Relaxed structures: P4/mmm Ba2Nb5O9(001) on P4/mmm TiAlN2(001) [rock salt (100)]

1 cell of Ba2Nb5O9(001) on 2 of TiAlN2(001), with [010] along [110]; the film is strained by −0.8% and −0.8% in the plane and +0.7% along its normal. The learned potential PET-MAD placed the film on the substrate, for up to three pairs of terminations. DFT then relaxed up to 6 Å on each side of the interface, with the rest of the substrate held and the rest of the film rigid, and the same atoms of each slab alone.

The interface (Al6Ba2N12Nb5O9Ti6), relaxed in r2SCAN+rVV10:
40
Lattice="2.9234 2.9234 0 -2.9234 2.9234 0 0 0 36" pbc="T T F"
N 1.457 1.462 6.545
N 1.457 4.386 6.545
Al 0 0.002 6.632
Al 0 2.926 6.632
Ti -1.462 1.462 8.704
Ti 1.461 1.462 8.704
N -0.001 2.923 8.71
N 2.923 2.923 8.71
Al 0 0 10.788
N -1.462 1.462 10.788
N 1.462 1.462 10.788
Al 0 2.923 10.788
N 0 0 12.883
Ti -1.461 1.462 12.906
Ti 1.462 1.462 12.906
N 0 2.924 12.875
N -1.461 1.462 14.995
N 1.463 1.462 14.995
Al -2.922 2.924 15.024
Al 0.001 2.924 15.034
N -2.922 2.924 17.016
N 0.001 2.924 16.988
Ti -1.461 1.462 17.204
Ti 1.463 1.462 17.204
Nb 0.001 0.001 19.226
O -1.46 1.462 19.265
O 1.462 1.463 19.265
O 0.002 2.924 21.287
Nb -1.46 1.461 21.363
Nb -1.46 4.386 21.363
Nb -2.922 2.924 23.325
O -1.46 1.463 23.48
O -1.461 4.386 23.48
Ba 0.004 2.926 25.369
O 2.921 2.921 25.515
O -1.46 1.462 27.512
Nb -2.921 2.924 27.495
O -1.461 4.384 27.512
Ba 0.009 2.927 29.373
O -0.006 5.84 29.485

The strained slab of P4/mmm Ba2Nb5O9(001) alone (Ba2Nb5O9), relaxed in r2SCAN+rVV10:
16
Lattice="2.9234 2.9234 0 -2.9234 2.9234 0 0 0 24" pbc="T T F"
O -1.457 1.467 6.899
O 1.466 1.466 6.899
Nb 0.004 0.005 6.986
Nb -1.456 1.465 8.955
Nb 1.467 1.467 8.955
O 0.004 2.928 9.036
Nb 0.003 0.004 11.016
O -1.457 1.466 11.104
O 1.465 1.466 11.104
Ba 0.007 2.93 13.009
O 0.001 0.002 13.155
Nb 0.004 0.004 15.135
O -1.457 1.465 15.152
O 1.465 1.464 15.152
Ba 0.011 2.931 17.014
O 2.92 2.921 17.125

The interface (Al6Ba2N12Nb5O9Ti6), relaxed in r2SCAN+rVV10:
40
Lattice="2.9234 2.9234 0 -2.9234 2.9234 0 0 0 35.84" pbc="T T F"
Ti 1.457 1.46 6.618
N -0.005 2.923 6.568
N 2.918 2.923 6.568
Ti 1.457 4.384 6.618
Al 0 0 8.625
N 1.46 1.462 8.625
Al 0 2.924 8.625
N 1.46 4.385 8.625
N 0 0 10.704
Ti -1.462 1.462 10.704
Ti 1.462 1.462 10.704
N 0 2.923 10.704
N -1.461 1.461 12.805
N 1.462 1.462 12.798
Al -2.923 2.923 12.831
Al 0.001 2.923 12.831
Ti -1.461 1.461 14.928
N -2.922 2.923 14.895
N 0.001 2.923 14.895
Ti -1.461 4.384 14.96
N -1.46 4.384 16.959
N -1.46 1.461 17.066
Al -2.922 2.922 17.129
Al 0.002 2.922 17.129
O -2.922 2.923 19.036
O 0.002 2.922 19.036
Nb -1.46 1.461 19.31
Nb -2.922 2.922 21.207
Nb 0.001 2.922 21.207
O -1.46 4.384 21.239
Nb 1.462 4.384 23.19
O -2.922 2.923 23.315
O 0.001 2.922 23.315
Ba -1.458 4.386 25.209
O 1.459 4.381 25.355
Nb -1.46 1.461 27.335
O -2.922 2.922 27.352
O 0 2.921 27.352
Ba -1.454 4.388 29.213
O 1.456 4.377 29.325
